Relaxed point defects in ZnCa2Se3Ba6O18 (P-3m1)

Each is one defect in a periodic cell, named by the atoms that it adds and removes. Nearby atoms may have rearranged, and its site needn't be the most stable one. Unless it was free, the lattice is the bulk crystal's, which may come from another functional.

Se in place of one Zn atom (Ba18Ca6O54Se10Zn2, charge +2), loosely relaxed in r2SCAN:
90
Lattice="8.6144 4.9735 0 0 9.9471 0 0 0 14.1075" pbc="T T T"
Zn 2.857 5.028 0.076
Zn 5.751 10.009 0.074
O 0.001 1.477 1.074
Ba 5.719 6.624 1.136
Ba 0 6.713 1.122
Ba 2.895 11.593 1.14
O 4.325 4.074 1.196
O 2.923 6.732 1.246
O 4.286 9.06 1.204
O 5.699 11.705 1.244
O 1.262 4.037 1.265
O 6.931 4.006 1.292
O 1.683 8.979 1.301
O 7.356 9.017 1.266
Se 5.695 3.307 2.334
Se 2.921 8.28 2.335
Se 0.001 3.498 2.416
O 1.236 2.594 3.302
O 4.412 2.58 3.333
O 4.206 7.554 3.334
O 7.38 7.568 3.301
O 5.679 4.786 3.364
O 0.001 4.877 3.414
O 1.656 7.535 3.384
O 2.934 9.758 3.37
O 6.963 12.512 3.383
Ba 2.902 5.006 3.499
Ba 0 9.929 3.452
Ba 5.709 9.981 3.499
Ca 2.855 1.663 4.682
Ca 5.761 6.637 4.682
Ca 0.001 6.695 4.72
Ba 0.003 3.339 5.922
Ba 5.734 3.326 5.87
Ba 2.884 8.301 5.869
O 1.276 0.763 5.995
O 2.866 3.509 6.007
O 1.585 5.72 6.022
O 4.15 5.73 6.002
O 7.34 5.737 5.995
O 0.001 8.502 6.003
O 5.751 8.483 6.006
O 4.466 10.705 6.003
O 7.031 10.693 6.021
Se 0.001 0.024 7.039
Se 2.872 4.99 7.055
Se 5.744 9.963 7.055
O 0.001 1.496 8.096
O 1.597 4.24 8.119
O 4.155 4.251 8.1
O 7.341 4.264 8.09
O 2.873 6.463 8.106
O 1.274 9.237 8.09
O 4.461 9.225 8.101
O 7.019 9.213 8.118
O 5.742 11.436 8.107
Ba 2.881 1.678 8.165
Ba 5.733 6.65 8.165
Ba 8.613 11.603 8.213
Ca 0.001 3.299 9.409
Ca 5.787 3.349 9.374
Ca 2.827 8.322 9.373
Ba 2.842 4.995 10.605
Ba 0.004 9.921 10.604
Ba 5.778 9.969 10.603
O 4.208 2.442 10.686
O 1.286 7.305 10.736
O 4.405 7.418 10.681
O 7.332 12.284 10.731
O 1.612 2.37 10.79
O 5.763 5.2 10.784
O 7.003 7.341 10.786
O 8.613 10.077 10.777
O 2.855 10.172 10.786
Se 3.01 1.745 11.684
Se 5.603 6.722 11.68
Se 8.613 11.558 11.773
O 2.858 3.103 12.836
O 4.496 5.89 12.814
O 0 7.983 12.828
O 5.76 8.08 12.825
O 4.127 10.862 12.818
O 1.368 5.772 12.892
O 7.241 10.761 12.887
O 7.31 5.685 13.027
Ba 2.839 8.287 13.009
Ba 8.612 8.338 12.975
O 1.311 10.649 13.036
Ba 5.775 13.264 13.006
Se 8.613 5.165 14.035

Se in place of one Zn atom (Ba18Ca6O54Se10Zn2, charge +3, atomic moments summing to 0.8 μB), loosely relaxed in r2SCAN:
90
Lattice="8.6144 4.9735 0 0 9.9471 0 0 0 14.1075" pbc="T T T"
Zn 2.868 5.017 0.036
Zn 5.717 9.945 0.055
O 0.056 1.403 1.036
O 7.428 14.165 1.036
Ba 5.747 6.631 1.125
Ba 0.034 6.702 1.115
Ba 2.827 11.545 1.114
O 1.298 4.038 1.246
O 4.487 4.038 1.232
O 2.932 6.679 1.223
O 4.297 9.047 1.223
O 7.359 9.016 1.234
O 5.768 11.774 1.244
O 1.696 8.969 1.292
Se 2.921 8.263 2.337
Se 0.01 3.484 2.404
Se 5.605 13.17 2.403
O 1.249 2.592 3.302
O 5.753 4.751 3.293
O 4.205 7.521 3.33
O 7.377 7.564 3.294
O 6.996 12.542 3.302
O 0.004 4.874 3.393
O 1.657 7.51 3.375
O 2.938 9.733 3.376
Ba 0.023 9.933 3.425
O 4.397 12.48 3.391
Ba 2.879 5.01 3.507
Ba 5.713 9.922 3.511
Ca 5.764 6.619 4.687
Ca 0.002 6.686 4.716
Ca 2.825 11.577 4.716
Ba 5.731 3.319 5.915
Ba 2.878 8.285 5.88
Ba 8.606 8.298 5.917
O 1.26 0.743 6.003
O 2.859 3.495 6.007
O 1.577 5.708 6.011
O 4.143 5.711 5.995
O 7.325 5.717 5.995
O 5.74 8.476 5.995
O 4.459 10.699 6.012
O 7.016 10.696 6.007
O 8.6 13.457 6.003
Se 8.6 4.981 7.041
Se 2.86 4.975 7.052
Se 5.735 9.955 7.053
O 1.585 4.231 8.115
O 4.144 4.24 8.104
O 7.326 4.246 8.093
O 2.858 6.451 8.105
O 8.599 6.452 8.094
O 1.256 9.22 8.092
O 4.455 9.219 8.106
O 7.013 9.211 8.105
O 5.742 11.431 8.115
Ba 2.867 1.666 8.184
Ba 5.719 6.645 8.161
Ba 8.604 11.601 8.184
Ca 5.772 3.35 9.384
Ca 8.597 8.245 9.385
Ca 2.809 8.324 9.368
Ba 2.85 4.98 10.588
Ba 0.004 9.944 10.623
Ba 5.727 9.959 10.592
O 4.196 2.458 10.726
O 4.368 7.422 10.688
O 8.582 10.056 10.728
O 1.598 2.395 10.81
O 5.727 5.205 10.777
O 1.234 7.347 10.791
O 6.968 7.354 10.775
O 2.868 10.177 10.791
O 7.339 12.337 10.81
Se 2.99 1.748 11.72
Se 5.573 6.727 11.674
Se 8.596 11.457 11.722
O 4.459 5.89 12.829
O 5.739 8.104 12.828
O 2.86 3.189 12.889
O 1.281 5.87 12.866
O 7.281 10.848 12.891
O 4.168 10.875 12.865
Ba 0.004 3.289 12.997
O 7.283 5.74 12.996
Ba 2.829 8.318 13.019
Ba 5.768 13.27 12.996
O 0.052 8.472 13.094
O 1.299 10.639 13.095
Se 8.488 5.046 13.99
